Relaxed structures: P63/mmc ScTe(10-10) on P-3m1 ZrTe2(0001)

1 cell of ScTe(10-10) on 4 of ZrTe2(0001), with [1-210] along [11-20]; the film is strained by +0.7% and −3.2% in the plane and +1.2% along its normal. The learned potential PET-MAD placed the film on the substrate, for up to three pairs of terminations. DFT then relaxed up to 6 Å on each side of the interface, with the rest of the substrate held and the rest of the film rigid, and the same atoms of each slab alone.

The interface (16 Sc, 32 Te and 8 Zr atoms), relaxed in r2SCAN+rVV10:
56
Lattice="3.9885 0 0 0 13.8166 0 0 0 40.96" pbc="T T F"
Te 1.988 1.147 6.544
Te 3.982 4.601 6.544
Te 1.988 8.055 6.544
Te 3.982 11.509 6.544
Zr 1.981 3.439 8.312
Zr 3.975 6.893 8.312
Zr 1.981 10.347 8.312
Zr 3.975 13.801 8.312
Te 3.977 2.299 10.074
Te 1.982 5.753 10.074
Te 3.977 9.207 10.074
Te 1.982 12.662 10.074
Te 1.988 8.067 13.238
Te 1.993 1.154 13.303
Te 3.984 4.542 13.251
Te 3.984 11.552 13.325
Zr 3.983 6.843 14.948
Zr 1.989 10.351 15.033
Zr 3.988 0.063 15.073
Zr 1.99 3.461 15.07
Te 3.981 9.124 16.725
Te 1.989 5.782 16.808
Te 3.985 2.344 16.875
Te 1.995 12.734 16.88
Te 0.018 11.089 19.468
Sc 2.013 12.907 20.248
Sc 2.013 9.428 20.631
Te 0.019 1.065 21.138
Te 0.019 7.396 21.137
Sc 2.014 2.38 22.727
Te 2.014 11.312 22.716
Sc 2.014 6.248 22.791
Sc 0.02 9.307 23.586
Sc 0.019 13.174 23.711
Te 0.019 4.304 23.806
Te 2.014 7.855 25.048
Te 2.014 0.864 25.054
Te 0.02 11.249 26.136
Sc 0.019 2.566 26.223
Sc 0.02 6.118 26.225
Sc 2.014 9.475 27.368
Sc 2.014 13.024 27.364
Te 2.014 4.341 27.455
Te 0.019 0.918 28.499
Te 0.018 7.766 28.504
Te 2.01 11.25 29.831
Sc 2.013 2.374 29.938
Sc 2.014 6.312 29.949
Te 0.018 4.338 30.791
Sc 0.016 9.322 30.784
Sc 0.017 13.181 30.78
Te 2.011 0.656 32.415
Te 2.012 8.03 32.422
Sc 0.017 2.685 33.048
Sc 0.016 5.999 33.04
Te 2.012 4.342 34.447

The strained slab of P63/mmc ScTe(10-10) alone (16 Sc and 16 Te atoms), relaxed in r2SCAN+rVV10:
32
Lattice="3.9885 0 0 0 13.8166 0 0 0 28.8" pbc="T T F"
Te 0.023 11.256 6.731
Sc 2.017 9.597 8.109
Sc 2.018 12.915 8.111
Te 0.024 1.127 8.746
Te 0.023 7.57 8.748
Sc 2.018 2.387 10.371
Sc 2.017 6.309 10.373
Te 2.019 11.255 10.36
Sc 0.025 9.313 11.239
Sc 0.025 13.199 11.233
Te 0.024 4.348 11.396
Te 2.019 0.846 12.666
Te 2.019 7.848 12.669
Sc 0.025 2.571 13.838
Sc 0.026 6.123 13.84
Te 0.026 11.255 13.751
Sc 2.02 9.48 14.983
Sc 2.02 13.029 14.979
Te 2.02 4.346 15.071
Te 0.025 0.923 16.114
Te 0.024 7.771 16.119
Te 2.016 11.255 17.446
Sc 2.019 2.379 17.553
Sc 2.019 6.317 17.564
Te 0.024 4.343 18.406
Sc 0.022 9.327 18.399
Sc 0.023 13.186 18.395
Te 2.017 0.661 20.031
Te 2.018 8.035 20.037
Sc 0.023 2.69 20.663
Sc 0.022 6.004 20.655
Te 2.018 4.347 22.062
